Relaxed surfaces of La7In3 (Cmmm)

Miller indices refer to the conventional cell with roughly a = 5.0 Å, b = 25.2 Å, c = 5.0 Å. A slab's termination, or an adsorbate's site, needn't be the most stable one. Unless it was free, the lattice is the bulk crystal's, which may come from another functional.

A (001) slab (9 In and 21 La atoms, net moment 4.7 μB), relaxed in r2SCAN+rVV10 with the first 10 atoms held:
30
Lattice="5.0782 0 0 -2.5391 13.0906 0 0 0 27.6128" pbc="T T F"
La 2.539 0 12.609
La 0 2.744 12.609
La 2.539 5.442 12.609
La 0 7.649 12.609
La 2.539 10.347 12.609
In 0 0 15.004
La 2.539 2.383 15.004
In 0 5.082 15.004
In 2.539 8.009 15.004
La 0 10.708 15.004
La 2.539 0 7.613
La 0 2.726 7.822
La 2.539 10.365 7.822
La 2.539 5.502 8.135
La 0 7.589 8.135
In 0 0 10.012
La 2.539 2.354 10.21
In 0 4.964 10.233
In 2.539 8.126 10.233
La 0 10.737 10.21
La 2.539 5.287 17.323
La 0 7.803 17.323
La 2.539 0 17.473
La 0 2.742 17.617
La 2.539 10.349 17.617
In 0 5.323 19.619
In 2.539 7.768 19.619
In 0 0 19.759
La 2.539 2.509 20.177
La 0 10.581 20.177

A (152) slab (18 In and 42 La atoms, net moment 9.5 μB), relaxed in r2SCAN+rVV10 with the first 20 atoms held:
60
Lattice="11.2289 0 0 0.254 14.1662 0 0 0 26.8161" pbc="T T F"
La 1.529 10.379 11.823
La 5.868 2.07 11.901
La 8.165 5.019 11.949
La 3.826 13.287 11.853
La 10.462 7.926 11.98
La 0.254 4.272 12.812
In 2.551 7.179 12.843
In 9.186 1.656 12.902
In 4.847 10.298 12.961
La 7.144 13.206 12.992
La 8.165 9.551 13.824
La 1.275 1.242 13.903
La 10.462 12.459 13.855
La 3.572 4.191 13.951
La 5.868 7.098 13.981
La 6.89 3.444 14.814
In 9.186 6.351 14.844
In 4.593 0.828 14.903
In 0.254 9.47 14.963
La 2.551 12.378 14.993
La 3.789 3.547 7.818
La 1.306 0.824 8.066
La 5.914 6.567 8.16
La 11.126 11.59 8.164
La 8.531 9.473 8.262
La 9.266 5.93 8.603
La 4.805 0.612 8.697
In 0.309 8.536 8.93
In 6.995 3.4 8.968
In 2.94 12.122 9.004
La 8.405 0.128 9.666
La 10.397 3.052 9.94
La 1.773 5.796 9.873
La 3.664 8.855 10.029
La 6.234 11.266 10.07
In 2.568 2.446 10.775
La 4.722 5.249 10.763
In 7.111 7.979 10.825
In 9.441 11.229 11.002
La 0.484 14.029 11.102
La 1.159 6.109 15.745
La 3.749 8.672 15.758
La 8.06 0.239 15.903
La 5.773 11.654 15.913
La 9.93 3.24 16.059
In 4.426 5.461 16.879
In 7.162 8.778 16.88
In 0.386 14.069 16.933
La 2.264 2.73 17.118
La 9.386 11.459 17.404
La 10.297 7.924 17.697
La 5.854 2.319 17.795
La 7.654 5.662 17.833
La 1.573 10.585 17.81
La 3.659 13.743 18.155
In 2.456 7.331 18.547
In 11.077 4.777 18.57
In 6.899 13.313 18.698
La 9.337 1.508 19.041
La 5.116 10.22 18.983

A (021) slab (18 In and 42 La atoms, net moment 4.3 μB), relaxed in r2SCAN+rVV10 with the first 22 atoms held:
60
Lattice="10.1564 0 0 -2.5391 13.9391 0 0 0 29.1327" pbc="T T F"
La 2.539 0.823 12.318
La 7.617 0.823 12.318
In 0 6.418 12.82
In 5.078 6.418 12.82
La 2.539 12.185 13.26
La 7.617 12.185 13.26
La 2.539 3.883 13.748
La 7.617 3.883 13.748
La 0 9.651 14.187
La 5.078 9.651 14.187
In 0 1.645 14.566
In 5.078 1.645 14.566
La 2.539 7.579 14.945
La 7.617 7.579 14.945
La 0 13.347 15.385
La 5.078 13.347 15.385
La 0 5.045 15.873
La 5.078 5.045 15.873
In 2.539 10.812 16.312
In 7.617 10.812 16.312
La 2.539 2.468 16.815
La 7.617 2.468 16.815
La 5.076 12.311 8.194
In 0.022 4.661 8.661
In 5.058 4.731 8.688
La 2.235 10.79 8.73
La 7.918 10.786 8.729
La 2.541 2.104 8.839
La 7.614 2.248 8.928
La 5.063 8.271 9.782
La 0.027 7.997 9.929
In 2.596 13.929 9.992
In 7.557 13.929 9.992
La 7.613 5.924 10.537
La 2.539 6.017 10.489
La 5.084 11.731 10.976
La -0.012 11.774 10.958
La 0.098 3.251 11.4
La 4.982 3.253 11.403
In 7.632 9.245 11.723
In 2.529 9.273 11.74
In -0.015 7.985 17.409
In 5.089 7.957 17.392
La 5.175 0.038 17.73
La 10.059 0.039 17.732
La 2.534 5.499 18.157
La 7.63 5.456 18.175
La 5.078 11.213 18.643
La 0.004 11.306 18.596
In 0.06 3.301 19.141
In 5.021 3.301 19.141
La 7.59 9.233 19.204
La 2.554 8.959 19.351
La 2.543 1.043 20.205
La 7.615 1.187 20.293
La -0.301 6.444 20.403
La 5.383 6.44 20.403
In 2.56 12.499 20.444
In 7.596 12.569 20.472
La 2.542 4.919 20.939
